Relaxed surfaces of GaMn2Pt5 (Cmmm)

Miller indices refer to the conventional cell with roughly a = 7.5 Å, b = 8.0 Å, c = 4.0 Å. A slab's termination, or an adsorbate's site, needn't be the most stable one. Unless it was free, the lattice is the bulk crystal's, which may come from another functional.

A (221) slab (5 Ga, 10 Mn and 25 Pt atoms, net moment 46.2 μB), relaxed in r2SCAN:
40
Lattice="5.4826 0 0 0.5455 9.6487 0 0 0 23.539" pbc="T T F"
Mn 2.228 5.536 7.118
Pt 1.616 0.666 7.249
Ga 0.502 2.995 7.233
Mn 4.367 0.551 7.301
Pt 3.321 3.071 7.298
Pt 3.548 7.879 7.287
Pt 4.957 5.36 7.443
Pt 0.816 7.85 7.362
Pt 1.609 4.038 9.375
Mn 2.19 8.828 9.412
Pt 0.245 1.539 9.54
Pt 2.995 1.532 9.525
Ga 0.55 6.368 9.517
Pt 3.27 6.357 9.535
Mn 4.363 3.871 9.603
Pt 4.908 8.695 9.692
Mn 1.65 2.493 11.648
Pt 1.634 7.316 11.649
Ga 0 0 11.769
Pt 2.741 0 11.769
Pt 0.273 4.824 11.769
Pt 3.014 4.824 11.769
Pt 4.394 2.333 11.89
Mn 4.378 7.156 11.891
Pt 1.12 0.953 13.847
Mn 1.665 5.778 13.936
Pt 2.758 3.292 14.004
Ga 5.478 3.281 14.022
Pt 3.034 8.117 14.014
Pt 5.783 8.11 13.999
Mn 3.839 0.821 14.127
Pt 4.419 5.611 14.164
Pt 1.071 4.289 16.096
Pt 5.212 1.798 16.177
Pt 2.707 6.578 16.241
Mn 1.661 9.098 16.238
Pt 2.48 1.77 16.252
Ga 5.526 6.654 16.306
Pt 4.412 8.983 16.29
Mn 3.8 4.113 16.421

A (110) slab (4 Ga, 8 Mn and 20 Pt atoms, net moment 37.6 μB), relaxed in r2SCAN:
32
Lattice="5.4826 0 0 0 7.9584 0 0 0 25.1908" pbc="T T F"
Pt 2.108 0 7.275
Ga 5.042 0 7.383
Pt 3.899 1.969 8.479
Pt 3.899 5.99 8.479
Mn 1.123 2.05 8.577
Mn 1.123 5.909 8.577
Pt 2.489 3.979 9.757
Pt 5.218 3.979 9.803
Pt 2.465 0 9.908
Pt 5.229 0 10
Mn 3.831 2.006 11.12
Mn 3.831 5.953 11.12
Pt 1.101 2.008 11.387
Pt 1.101 5.951 11.387
Ga 5.445 3.979 12.531
Pt 2.741 0 12.617
Pt 2.742 3.979 12.574
Ga 0.038 0 12.66
Pt 4.382 1.972 13.804
Pt 4.382 5.987 13.804
Mn 1.652 1.973 14.071
Mn 1.652 5.985 14.071
Pt 0.253 3.979 15.191
Pt 3.018 3.979 15.283
Pt 0.264 0 15.388
Pt 2.993 0 15.433
Mn 4.36 1.929 16.614
Mn 4.36 6.029 16.614
Pt 1.583 2.01 16.712
Pt 1.583 5.948 16.712
Ga 0.44 3.979 17.808
Pt 3.374 3.979 17.916

A (010) slab (3 Ga, 6 Mn and 15 Pt atoms, net moment 28.3 μB), relaxed in r2SCAN with the first 8 atoms held:
24
Lattice="3.9792 0 0 0 7.3578 0 0 0 24.6361" pbc="T T F"
Pt 0 0 11.205
Pt 1.99 2.052 11.205
Ga 0 3.679 11.205
Pt 1.99 5.306 11.205
Mn 1.99 0 13.044
Pt 0 1.839 13.238
Pt 0 5.518 13.238
Mn 1.99 3.679 13.431
Ga 0 0 7.02
Pt 0 3.679 7.185
Pt 1.99 1.571 7.252
Pt 1.99 5.786 7.252
Mn 1.99 3.679 8.908
Pt 0 1.862 9.193
Pt 0 5.496 9.193
Mn 1.99 0 9.375
Ga 0 0 15.196
Pt 1.99 1.644 15.233
Pt 1.99 5.714 15.233
Pt 0 3.679 15.345
Pt 0 1.649 17.171
Mn 1.99 3.679 17.166
Pt 0 5.709 17.171
Mn 1.99 0 17.635
